Relaxed structures from a DFT study of an O dangling bond (backed by one Al) near the interface of amorphous Al2O3 on monolayer WSe2

They can include metastable forms and reference structures, such as a clean host or a free molecule. Learned potentials proposed many of the starting structures, and made any amorphous part.

A periodic cell (Al128H15O200Se64W32, net moment 1 μB), relaxed in HSE06+D3(BJ):
439
Lattice="13.1978 11.4296 0 -13.1978 11.4296 0 0 0 19.3007" pbc="T T T"
Se 0.503 0.671 1.637
Se 2.133 3.528 1.624
Se -6.097 6.381 1.619
Se 0.47 6.384 1.634
Se 3.784 6.37 1.593
Se 7.09 6.377 1.597
Se 2.13 9.243 1.609
Se -7.752 9.251 1.601
Se -4.45 9.256 1.628
Se -1.166 9.257 1.634
Se 5.435 9.253 1.589
Se 8.739 9.262 1.593
Se -9.403 12.106 1.615
Se -6.097 12.11 1.633
Se 0.498 12.091 1.648
Se 3.788 12.107 1.614
Se 7.096 12.12 1.621
Se 10.393 12.128 1.638
Se -7.755 14.949 1.626
Se 2.135 14.954 1.619
Se 5.446 14.955 1.627
Se -2.815 17.824 1.615
Se 0.478 17.81 1.605
Se 3.793 17.8 1.592
Se -1.159 20.692 1.599
Se 2.14 20.675 1.596
Se -1.176 3.57 1.693
Se -2.813 6.41 1.674
Se -2.805 12.114 1.657
Se -4.47 14.959 1.654
Se -1.174 14.983 1.684
Se 8.736 14.975 1.658
W -9.406 8.276 3.239
W 3.793 8.276 3.239
W 7.085 8.292 3.237
W 0.485 19.719 3.247
W -2.818 2.591 3.311
W 0.498 2.584 3.296
W -4.466 5.445 3.307
W 2.141 5.434 3.269
W 5.437 5.437 3.261
W -1.162 5.458 3.324
W -6.113 8.292 3.263
W -2.81 8.313 3.301
W 0.486 8.291 3.275
W -11.045 11.144 3.266
W 2.154 11.145 3.274
W -7.758 11.151 3.271
W -4.462 11.152 3.297
W -1.15 11.152 3.3
W 5.441 11.152 3.261
W 8.736 11.152 3.272
W 12.047 11.152 3.276
W -9.413 14.008 3.278
W -6.112 14.009 3.298
W -2.819 14.02 3.311
W 0.499 14.013 3.294
W 3.786 14.009 3.276
W 7.09 14.011 3.295
W -4.466 16.875 3.275
W -1.163 16.889 3.287
W 2.139 16.866 3.257
W 5.437 16.867 3.268
W -2.812 19.738 3.25
Se 0.511 0.667 4.914
Se 2.148 3.541 4.941
Se -6.129 6.401 4.932
Se 0.508 6.391 4.942
Se 3.794 6.386 4.91
Se 7.079 6.404 4.909
Se -7.778 9.234 4.903
Se -4.481 9.238 4.929
Se 2.163 9.221 4.902
Se 5.432 9.233 4.89
Se 8.727 9.231 4.894
Se -1.147 9.25 4.945
Se -9.405 12.101 4.928
Se -6.119 12.1 4.942
Se -2.807 12.108 4.949
Se 0.518 12.106 4.924
Se 3.802 12.103 4.927
Se 7.086 12.094 4.928
Se 10.391 12.096 4.932
Se -7.768 14.971 4.933
Se -1.153 14.981 4.949
Se 2.148 14.976 4.935
Se 5.43 14.966 4.934
Se -2.818 17.85 4.916
Se 0.497 17.824 4.916
Se 3.784 17.815 4.909
Se 2.149 20.647 4.889
Se -1.157 20.671 4.908
Se -1.153 3.536 4.962
Se -2.818 6.416 4.958
Se -4.472 14.981 4.954
Se 8.727 14.966 4.965
H 1.466 8.129 7.129
H -11.47 11.2 7.146
H 1.726 11.203 7.144
H 1.465 19.554 7.137
H -3.641 6.262 7.442
H -3.639 17.691 7.438
H 7.453 8.546 7.736
H -5.739 8.553 7.742
O -0.847 12.072 7.695
O 12.347 12.066 7.694
O -6.222 9.39 7.808
O 6.974 9.384 7.803
O -3.477 10.302 7.773
O 9.717 10.293 7.77
O -11.7 10.56 7.826
O 1.496 10.564 7.825
O 1.415 2.227 7.914
O 1.418 13.664 7.918
O -3.726 5.461 7.958
O 1.356 7.686 7.979
Al 10.637 11.848 8.047
Al -2.559 11.858 8.044
O -3.724 16.894 7.959
O 1.359 19.11 7.987
O 4.242 7.532 8.101
O 4.245 18.959 8.104
O -6.309 6.15 8.161
O 6.89 6.154 8.164
O -4.077 12.601 8.229
O 9.121 12.593 8.232
O -1.163 6.082 8.347
O -6.562 11.913 8.333
O 6.636 11.908 8.328
O -6.105 14.849 8.325
O 7.091 14.845 8.324
O -1.157 17.507 8.345
O -1.03 20.452 8.343
O -1.491 3.312 8.366
O -1.032 9.03 8.351
Al -5.148 10.918 8.387
Al 8.047 10.911 8.387
O -8.895 13.388 8.393
O 4.305 13.392 8.396
O -1.493 14.741 8.367
Al -0.212 2.214 8.461
O 4.412 4.754 8.514
Al -7.867 8.96 8.491
Al 5.328 8.962 8.49
Al -0.209 13.649 8.463
O 4.412 16.185 8.523
O -8.958 10.329 8.605
O 4.239 10.333 8.604
Al -0.179 10.625 8.615
Al -0.178 22.047 8.614
Al -0.301 7.449 8.719
Al -7.802 14.748 8.696
Al 5.396 14.751 8.704
Al -0.299 18.874 8.727
Al -2.251 4.8 8.842
Al -5.238 4.982 8.828
Al -2.247 16.231 8.844
Al -5.238 16.416 8.83
Al 5.377 6.331 8.892
Al 5.381 17.76 8.898
Al 2.752 7.367 9.027
Al -8.131 11.869 8.986
Al 5.07 11.872 8.987
Al 2.757 18.794 9.033
Al -2.604 9.486 9.061
Al 10.596 9.475 9.05
Al -10.567 13.467 9.07
Al 2.633 13.473 9.073
Al -4.916 13.8 9.115
Al 8.28 13.795 9.114
Al -10.73 10.309 9.377
Al 2.469 10.316 9.374
O -3.865 3.73 9.548
O 11.373 11.054 9.648
O -3.861 15.164 9.551
O -1.825 11.069 9.651
O 2.31 5.882 9.826
O -7.269 8.039 9.829
O 5.925 8.041 9.829
O 2.312 17.312 9.836
O -3.395 8.241 9.899
O -3.382 19.671 9.911
O 0.749 10.131 10.041
O -10.469 11.938 10.014
O 2.733 11.943 10.015
O 0.747 21.546 10.038
O -4.797 10.504 10.115
O 8.394 10.496 10.116
O -0.029 1.755 10.226
Al 3.603 4.644 10.16
O 2.906 8.704 10.204
O -0.027 13.194 10.229
Al 3.608 16.076 10.172
O 2.911 20.13 10.211
O 2.481 3.221 10.406
O 2.483 14.655 10.411
O 0.139 7.455 10.469
O -7.896 14.82 10.514
O 5.304 14.822 10.523
O 0.128 18.878 10.481
O 4.915 5.923 10.636
O -5.438 13.186 10.646
O 7.756 13.181 10.645
O 4.919 17.355 10.643
O -5.586 5.038 10.667
O -2.537 5.531 10.662
O -8.083 12.067 10.728
O 5.12 12.069 10.728
O -5.585 16.463 10.673
O -2.529 16.965 10.669
Al 1.024 5.999 11.107
Al -4.625 8.988 11.135
Al 8.57 8.981 11.135
Al 1.029 17.43 11.117
Al -3.948 4.462 11.243
Al -1.225 12.185 11.155
Al 11.972 12.172 11.153
Al -3.939 15.897 11.242
O 0.078 4.477 11.256
Al -2.474 7.28 11.291
O 0.077 15.914 11.276
Al -2.474 18.707 11.311
Al 0.007 9.235 11.382
Al 8.581 11.731 11.447
Al 0.006 20.663 11.393
Al 0.918 2.815 11.492
Al -7.419 7.692 11.504
Al 5.777 7.693 11.503
Al -4.612 11.735 11.451
Al -7.035 13.248 11.528
Al 6.164 13.253 11.538
Al 0.92 14.251 11.498
Al -7.18 16.19 11.567
Al 6.029 16.189 11.576
O -1.709 8.881 11.72
Al -9.66 12.053 11.66
Al 3.544 12.054 11.659
O -2.935 12.389 11.666
O 10.26 12.377 11.659
O -1.706 20.3 11.753
O -4.085 7.477 11.987
Al 3.016 8.691 11.992
O -6.26 8.948 12.018
O 6.936 8.942 12.024
O -4.098 18.894 11.982
Al 3.019 20.118 12
O -2.741 3.496 12.161
Al -1.454 4.741 12.171
O -0.547 10.863 12.246
O -2.738 14.933 12.172
Al -1.452 16.175 12.197
O -0.535 22.287 12.238
O -9.57 10.376 12.395
O 3.631 10.374 12.39
O 2.054 6.214 12.457
O 1.338 8.886 12.542
O -4.089 10.118 12.493
O 9.104 10.105 12.498
O 1.9 12.45 12.537
O -11.307 12.453 12.531
O 2.061 17.644 12.465
O 1.34 20.309 12.548
O -0.62 1.866 12.637
O -6.737 6.379 12.623
O 6.455 6.376 12.623
O -8.788 7.815 12.627
O 4.402 7.812 12.619
O -6.111 11.879 12.551
O 7.088 11.872 12.551
O -0.608 13.308 12.642
O -6.596 14.72 12.618
O 6.623 14.725 12.629
O -1.495 6.493 12.652
O -1.526 17.919 12.691
O -8.875 13.332 12.786
O 4.337 13.331 12.784
O 1.817 3.472 13.044
O 4.543 4.778 13.008
O 1.825 14.901 13.045
O 4.55 16.21 13.015
O -4.442 5.123 13.113
Al -2.328 10.038 13.074
Al 10.854 10.011 13.098
O -4.447 16.547 13.132
Al -5.08 6.762 13.151
Al -2.582 13.385 13.23
Al 10.618 13.374 13.218
Al -5.085 18.187 13.159
Al 0.343 0.526 13.461
Al 0.35 11.965 13.466
Al -5.795 9.678 13.601
Al 7.41 9.675 13.601
Al 2.662 5.124 13.69
Al 2.674 16.552 13.696
O -0.951 4.3 13.818
Al 5.02 6.483 13.784
O 8.759 13.65 13.773
O -4.449 13.66 13.782
Al -5.276 15.195 13.815
Al 5.031 17.908 13.79
Al -10.441 13.409 13.873
Al 2.771 13.41 13.874
Al -7.992 14.649 13.894
Al 5.229 14.653 13.898
Al 7.965 15.206 13.86
O -0.948 15.75 13.851
O 10.845 11.531 14.048
Al -9.213 10.408 14.12
Al 3.99 10.405 14.114
O -2.351 11.548 14.051
Al 7.54 12.449 14.13
Al -5.666 12.452 14.133
Al -1.354 7.103 14.276
O -5.275 8.056 14.338
O 7.942 8.053 14.347
Al 1.219 9.008 14.279
Al -1.363 18.522 14.319
Al 1.218 20.43 14.286
Al 0.514 3.574 14.355
O -2.181 8.724 14.37
Al 0.52 15.001 14.358
O -2.2 20.139 14.407
O -7.579 9.994 14.6
O 5.623 9.992 14.594
O 0.535 10.583 14.69
O 0.531 22.007 14.691
O 0.973 1.887 14.834
O 3.596 6.206 14.812
O -10.276 9.131 14.823
O 2.922 9.13 14.819
O -5.232 10.902 14.784
O 7.968 10.897 14.785
O -9.835 11.916 14.843
O 3.376 11.913 14.843
O 0.987 13.319 14.84
O -6.614 15.746 14.833
O 6.589 15.752 14.838
O 3.603 17.644 14.817
O 3.685 3.222 14.931
O 0.25 7.682 14.924
O -7.033 13.259 14.911
O 6.178 13.258 14.912
O 3.704 14.647 14.929
O 0.247 19.109 14.937
O -2.176 2.343 14.973
O 1.438 4.933 15.008
O -2.179 13.79 14.977
O 1.461 16.343 15.016
Al -1.945 4.087 15.313
O -7.304 6.955 15.427
O 5.873 6.986 15.411
Al -1.924 15.525 15.363
O -2.053 5.976 15.455
O -2.036 17.419 15.545
Al -2.503 12.122 15.733
Al 10.683 12.105 15.727
O -3.726 4.208 15.924
Al -5.585 7.667 16.075
Al 7.607 7.668 16.076
Al -2.584 8.98 16.111
O -3.641 15.641 16.075
O -0.343 3.635 16.229
Al -2.581 20.395 16.154
Al 4.443 6.459 16.314
O -0.334 15.067 16.252
Al 4.445 17.89 16.322
Al -7.378 10.188 16.375
Al 5.821 10.187 16.367
O -4.178 12.669 16.421
O 9.012 12.66 16.41
O -3.738 7.738 16.509
O -3.22 10.512 16.529
O 9.974 10.504 16.541
Al 0.251 10.615 16.514
Al 8.287 10.944 16.533
Al -4.907 10.953 16.531
O -0.89 11.997 16.532
O 12.291 11.974 16.528
Al -6.525 16.149 16.528
Al 6.671 16.165 16.531
Al 0.248 22.033 16.517
Al 0.316 1.876 16.626
Al -10.109 9.001 16.637
Al 3.082 8.992 16.632
Al -9.938 11.992 16.611
Al 3.273 11.98 16.611
Al 0.362 13.321 16.645
O -3.741 19.167 16.587
Al 3.672 3.522 16.688
Al 0.939 4.855 16.686
Al -3.489 5.964 16.654
Al 0.234 7.846 16.743
Al -7.068 13.23 16.683
Al 6.139 13.228 16.682
Al 3.677 14.932 16.685
Al 0.965 16.271 16.697
Al -3.502 17.398 16.741
O 7.222 9.248 16.803
O -5.972 9.25 16.803
O -5.401 17.442 16.822
Al 0.257 19.264 16.764
O -5.377 6.01 16.855
O -0.992 9.112 16.871
O -9.077 10.434 16.931
O 4.124 10.415 16.931
O -0.981 20.527 16.894
O 4.904 4.826 16.96
O 1.396 9.205 16.97
Al 9.024 14.284 17.009
O 4.893 16.252 16.968
O 1.405 20.646 16.975
O -6.55 11.618 17.065
O 6.647 11.614 17.065
O -11.64 11.975 17.051
O 1.573 11.955 17.052
O -8.82 13.34 17.135
O 4.39 13.327 17.136
Al -4.166 14.272 17.081
O -5.992 14.564 17.243
O 7.206 14.57 17.233
O 2.099 3.71 17.342
O 3.789 7.632 17.326
O 2.083 15.052 17.318
O 3.84 19.094 17.329
O 0.423 6.309 17.436
O 0.599 17.757 17.442
O -2.645 5.517 18.128
O -2.923 2.9 18.228
H -1.74 5.834 18.18
O -2.931 14.217 18.323
O -2.852 16.836 18.308
O -0.333 2.198 18.383
H -1.318 2.409 18.363
H -2.737 3.855 18.388
O -0.289 13.618 18.404
H -1.277 13.79 18.394
H -2.807 15.137 18.635
H 0.102 2.866 18.923
H 0.124 14.309 18.931

A periodic cell (Al128H15O200Se64W32, charge -1), relaxed in HSE06+D3(BJ):
439
Lattice="13.1978 11.4296 0 -13.1978 11.4296 0 0 0 19.3007" pbc="T T T"
Se 0.582 0.569 1.637
Se 2.217 3.423 1.625
Se -6.01 6.273 1.631
Se 0.553 6.277 1.642
Se 3.867 6.264 1.593
Se 7.178 6.268 1.59
Se -7.667 9.14 1.609
Se -4.365 9.145 1.637
Se -1.082 9.149 1.643
Se 2.21 9.138 1.612
Se 5.519 9.145 1.59
Se 8.827 9.151 1.595
Se -9.319 11.998 1.616
Se -6.011 11.998 1.634
Se 0.576 11.992 1.64
Se 3.871 12.002 1.618
Se 7.18 12.014 1.627
Se 10.475 12.023 1.643
Se -7.669 14.84 1.622
Se -4.376 14.843 1.642
Se 2.223 14.848 1.625
Se 5.532 14.849 1.637
Se -2.719 17.706 1.612
Se 0.566 17.699 1.615
Se 3.879 17.694 1.602
Se -1.073 20.582 1.605
Se 2.224 20.566 1.602
Se -1.096 3.469 1.707
Se -2.727 6.302 1.687
Se -2.719 12.001 1.661
Se -1.084 14.872 1.676
Se 8.818 14.87 1.669
W -9.322 8.17 3.248
W 3.875 8.17 3.24
W 7.171 8.181 3.236
W -2.736 2.485 3.32
W 0.583 2.479 3.299
W -4.38 5.338 3.32
W 2.227 5.328 3.272
W 5.524 5.329 3.256
W -1.076 5.354 3.338
W -6.027 8.185 3.274
W -2.726 8.205 3.312
W 0.572 8.184 3.282
W -10.963 11.039 3.267
W -7.673 11.044 3.274
W -4.379 11.042 3.302
W -1.063 11.047 3.305
W 2.233 11.042 3.275
W 5.524 11.043 3.264
W 8.82 11.042 3.275
W 12.129 11.045 3.279
W -9.328 13.901 3.276
W -6.023 13.9 3.293
W -2.73 13.913 3.309
W 0.583 13.906 3.293
W 3.871 13.902 3.282
W 7.174 13.904 3.306
W -4.378 16.761 3.266
W -1.076 16.773 3.296
W 2.227 16.757 3.267
W 5.523 16.76 3.279
W -2.726 19.621 3.251
W 0.571 19.61 3.255
Se 0.593 0.562 4.915
Se 2.236 3.433 4.942
Se -6.043 6.294 4.943
Se 3.884 6.279 4.91
Se 7.168 6.291 4.904
Se -7.696 9.13 4.909
Se -4.396 9.133 4.941
Se 2.249 9.12 4.905
Se 5.516 9.121 4.888
Se 8.812 9.118 4.896
Se -9.321 11.996 4.928
Se -6.035 11.996 4.943
Se -2.725 12.005 4.949
Se 0.601 12.004 4.927
Se 3.884 11.994 4.929
Se 7.17 11.98 4.933
Se 10.47 11.988 4.934
Se -7.681 14.865 4.928
Se -4.385 14.873 4.95
Se 2.232 14.867 4.94
Se 5.513 14.859 4.943
Se -2.736 17.733 4.917
Se 0.583 17.714 4.926
Se 3.869 17.71 4.92
Se 2.232 20.547 4.896
Se -1.076 20.562 4.911
Se -1.067 3.427 4.971
Se -2.732 6.31 4.971
Se 0.599 6.285 4.951
Se -1.06 9.146 4.952
Se -1.067 14.868 4.954
Se 8.811 14.859 4.977
H 1.468 8.118 7.13
H -11.474 11.184 7.137
H 1.718 11.178 7.122
H 1.443 19.573 7.158
H -3.643 17.676 7.45
H -3.647 6.286 7.46
H 7.451 8.572 7.719
O -0.846 12.082 7.695
O 12.348 12.07 7.696
H -5.741 8.54 7.773
O -6.217 9.382 7.82
O 6.97 9.409 7.79
O -3.478 10.315 7.777
O 9.709 10.305 7.769
O -11.704 10.547 7.821
O 1.491 10.557 7.82
O 1.409 2.234 7.916
O 1.41 13.692 7.92
O -3.735 5.477 7.96
O 1.353 7.676 7.98
O -3.732 16.881 7.973
O 1.341 19.104 7.994
O 4.242 7.542 8.097
Al -2.56 11.873 8.056
Al 10.637 11.856 8.052
O 4.237 18.968 8.106
O -6.319 6.166 8.167
O 6.891 6.157 8.15
O -4.08 12.613 8.244
O 9.122 12.608 8.228
O -1.17 6.088 8.342
O -6.571 11.9 8.315
O 6.632 11.932 8.326
O -6.107 14.85 8.343
O 7.087 14.86 8.321
O -1.039 20.452 8.338
O -1.498 3.319 8.365
O -1.035 9.036 8.354
Al -5.149 10.924 8.394
Al 8.04 10.929 8.383
O -8.897 13.4 8.389
O 4.297 13.407 8.393
O -1.513 14.737 8.385
O -1.173 17.502 8.366
Al -0.217 2.222 8.465
O 4.413 4.773 8.513
Al -7.871 8.967 8.495
Al 5.325 8.973 8.481
Al -0.215 13.661 8.47
O 4.404 16.194 8.526
O -8.963 10.335 8.607
O 4.239 10.347 8.594
Al -0.183 10.632 8.616
Al -0.182 22.045 8.613
Al -0.305 7.454 8.722
Al -7.808 14.764 8.703
Al 5.392 14.762 8.707
Al -0.316 18.872 8.742
Al -2.258 4.808 8.845
Al -5.247 4.998 8.832
Al -5.247 16.423 8.848
Al 5.383 6.341 8.889
Al -2.266 16.227 8.88
Al 5.371 17.771 8.909
Al 2.754 7.366 9.028
Al 10.59 9.483 9.044
Al -8.132 11.879 8.982
Al 5.063 11.887 8.983
Al 2.748 18.799 9.034
Al -2.606 9.497 9.065
Al -10.569 13.477 9.069
Al 2.624 13.49 9.075
Al -4.914 13.81 9.143
Al 8.277 13.809 9.111
Al -10.734 10.311 9.379
Al 2.468 10.327 9.367
O -3.871 3.745 9.548
O -1.82 11.076 9.65
O 11.369 11.056 9.647
O -3.87 15.171 9.592
O 2.324 5.886 9.84
O -7.285 8.046 9.838
O 5.938 8.058 9.812
O 2.298 17.32 9.837
O -3.397 8.251 9.902
O -3.374 19.687 9.923
O 0.747 10.141 10.041
O -10.478 11.943 10.008
O 2.729 11.954 10.006
O 0.743 21.533 10.031
O -4.791 10.514 10.12
O 8.384 10.508 10.112
O -0.038 1.765 10.228
Al 3.63 4.646 10.183
O 2.905 8.717 10.19
O -0.022 13.2 10.23
Al 3.598 16.087 10.177
O 2.904 20.131 10.214
O 2.475 3.229 10.404
O 2.484 14.662 10.423
O 0.135 7.458 10.469
O 5.312 14.829 10.523
O -7.937 14.854 10.515
O 0.1 18.881 10.499
O 4.933 5.951 10.639
O 7.754 13.193 10.641
O 4.905 17.357 10.646
O -5.592 5.054 10.666
O -2.542 5.545 10.661
O -8.088 12.083 10.721
O 5.114 12.087 10.723
O -5.463 13.177 10.655
O -5.604 16.486 10.668
O -2.542 16.971 10.692
Al 1.024 6 11.107
Al -4.622 9.007 11.149
Al 8.547 8.99 11.129
Al 1.022 17.438 11.125
Al -3.957 4.482 11.246
Al -1.219 12.197 11.158
Al 11.973 12.173 11.162
O 0.068 4.482 11.251
Al -2.477 7.293 11.294
Al -3.978 15.906 11.3
O 0.074 15.921 11.275
Al -2.483 18.717 11.332
Al 0.002 9.249 11.384
Al 8.574 11.743 11.445
Al -0.004 20.683 11.411
Al 0.922 2.824 11.485
Al -7.416 7.726 11.519
Al 5.757 7.677 11.481
Al -4.62 11.749 11.461
Al 6.157 13.273 11.532
Al 0.913 14.251 11.525
Al -7.057 13.263 11.561
Al -7.163 16.181 11.606
Al 6.023 16.205 11.581
O -1.712 8.894 11.723
Al -9.662 12.057 11.654
Al 3.537 12.082 11.654
O -2.931 12.391 11.653
O 10.255 12.382 11.661
O -1.714 20.312 11.804
O -4.086 7.496 11.994
Al 3.01 8.723 11.976
O 6.912 8.944 12.014
O -6.258 8.975 12.023
O -4.114 18.918 11.981
Al 3.007 20.117 12.005
O -2.753 3.509 12.161
Al -1.459 4.751 12.171
O -2.736 14.941 12.197
Al -1.459 16.184 12.189
O -0.492 22.308 12.214
O -0.549 10.875 12.251
O -9.581 10.378 12.39
O 3.619 10.399 12.379
O 2.031 6.206 12.468
O 1.335 8.892 12.535
O -4.089 10.141 12.505
O 9.075 10.11 12.501
O 7.078 11.885 12.543
O -11.305 12.466 12.525
O 1.894 12.48 12.528
O 2.063 17.656 12.467
O -0.634 1.869 12.647
O -6.737 6.402 12.621
O 6.433 6.394 12.631
O -8.791 7.828 12.632
O 4.381 7.832 12.598
O -6.134 11.839 12.556
O -0.602 13.319 12.637
O -6.6 14.71 12.625
O 6.629 14.739 12.628
O 1.33 20.302 12.557
O -1.506 6.503 12.655
O -1.56 17.92 12.719
O -8.87 13.324 12.778
O 4.335 13.355 12.778
O 1.811 3.473 13.038
O 4.527 4.799 13.005
O 4.56 16.224 13.014
O -4.448 5.148 13.114
Al 10.793 9.966 13.148
Al -2.327 10.065 13.081
O 1.82 14.922 13.066
O -4.475 16.569 13.074
Al -5.11 18.202 13.144
Al -5.085 6.795 13.163
Al -2.601 13.373 13.227
Al 10.616 13.381 13.212
Al 0.352 0.528 13.455
Al 0.347 11.985 13.482
Al -5.804 9.744 13.604
Al 7.382 9.689 13.59
Al 2.656 5.116 13.689
O -4.438 13.631 13.72
Al 2.662 16.566 13.71
O -0.96 4.299 13.815
Al 4.985 6.513 13.772
O 8.756 13.657 13.771
O -0.921 15.781 13.839
Al 5.031 17.921 13.791
Al -10.417 13.422 13.858
Al 2.766 13.432 13.879
Al -7.934 14.686 13.901
Al 5.231 14.67 13.896
Al 7.973 15.221 13.86
Al -9.22 10.415 14.116
Al 3.983 10.417 14.101
O 10.84 11.501 14.053
O -2.356 11.57 14.063
Al -5.692 12.497 14.106
Al 7.531 12.461 14.121
Al -5.032 15.264 14.1
Al 0.506 3.565 14.343
Al -1.375 7.127 14.276
O -5.281 8.101 14.338
O 7.934 8.069 14.342
Al 1.215 9.008 14.274
Al 1.2 20.416 14.294
O -2.194 8.751 14.373
Al 0.522 15.012 14.407
Al -1.404 18.483 14.361
O -2.257 20.092 14.453
O -7.58 10.022 14.594
O 5.621 10.014 14.572
O 0.529 10.582 14.677
O 0.517 22 14.69
O 0.967 1.886 14.832
O 3.559 6.225 14.801
O -10.287 9.134 14.82
O 2.918 9.146 14.814
O 7.959 10.91 14.778
O -5.247 10.968 14.815
O -9.843 11.923 14.836
O 3.393 11.931 14.825
O -6.623 15.761 14.831
O 6.596 15.765 14.834
O 3.608 17.652 14.819
O 3.692 3.237 14.912
O 0.235 7.687 14.915
O -7.04 13.273 14.932
O 0.997 13.322 14.852
O 6.176 13.273 14.908
O 3.709 14.668 14.933
O -2.185 2.333 14.968
O 1.428 4.918 15.008
O -2.146 13.797 14.967
O 1.458 16.374 15.036
O 0.21 19.102 14.952
Al -1.955 4.085 15.306
Al -1.94 15.525 15.292
O -2.068 5.983 15.44
O -7.305 6.975 15.419
O 5.803 7.075 15.379
O -3.906 15.568 15.553
O -2.104 17.354 15.59
Al 10.682 12.09 15.725
Al -2.513 12.177 15.755
O -3.735 4.21 15.909
Al -5.59 7.706 16.075
Al 7.553 7.686 16.051
Al -2.607 9.032 16.112
O -0.368 3.631 16.23
O -0.331 15.079 16.23
Al -2.62 20.348 16.207
Al 4.406 6.49 16.297
Al 5.816 10.204 16.347
Al 4.453 17.902 16.324
Al -7.362 10.219 16.37
O 9.025 12.653 16.419
O -3.738 7.767 16.506
O 9.954 10.477 16.549
O -3.239 10.572 16.537
Al 0.254 10.62 16.503
Al 8.278 10.949 16.526
O -0.897 11.987 16.528
O 12.286 11.973 16.53
O -4.158 12.81 16.497
Al -6.594 16.136 16.535
Al 6.691 16.178 16.525
Al 0.241 22.035 16.514
Al 0.32 1.877 16.62
Al -3.493 5.989 16.638
Al -10.111 9.008 16.633
Al 3.068 9.008 16.63
Al -4.896 11.099 16.552
Al -9.938 11.999 16.604
Al 3.279 11.99 16.592
O -3.764 19.093 16.637
Al 3.643 3.526 16.668
Al 0.913 4.848 16.679
Al 0.21 7.848 16.735
Al 6.137 13.244 16.677
Al -7.062 13.263 16.702
Al 0.342 13.302 16.712
Al 3.698 14.968 16.689
Al 0.955 16.286 16.721
Al -3.665 17.282 16.681
O -5.519 17.47 16.748
O -5.369 6.032 16.84
O -5.997 9.26 16.823
O 7.214 9.266 16.792
Al 0.239 19.272 16.778
O 4.845 4.853 16.948
O -1.011 9.12 16.866
O -9.075 10.441 16.921
O 4.128 10.422 16.916
O -1.003 20.524 16.915
O 1.379 9.193 16.959
O 1.592 11.906 17.009
O -11.642 11.968 17.045
Al 9.033 14.285 16.998
O 4.928 16.272 16.97
O 1.395 20.644 16.968
O 6.642 11.628 17.056
O -6.555 11.651 17.098
O 4.389 13.344 17.13
O -8.833 13.355 17.131
Al -4.112 14.519 17.132
O 7.217 14.576 17.227
O 2.063 3.682 17.328
O 3.755 7.643 17.335
O -6.028 14.604 17.274
O 3.813 19.089 17.329
O 0.395 6.305 17.426
O 2.151 15.181 17.364
O 0.511 17.758 17.466
O -3.538 16.076 17.923
O -2.648 5.532 18.111
O -2.911 2.911 18.215
H -1.739 5.843 18.151
H -1.647 13.673 18.334
O -2.619 13.959 18.312
O -0.319 2.181 18.383
H -1.301 2.403 18.363
H -2.727 3.868 18.369
O -0.079 13.576 18.413
H -2.593 14.93 18.527
H 0.416 14.268 18.849
H 0.124 2.847 18.917
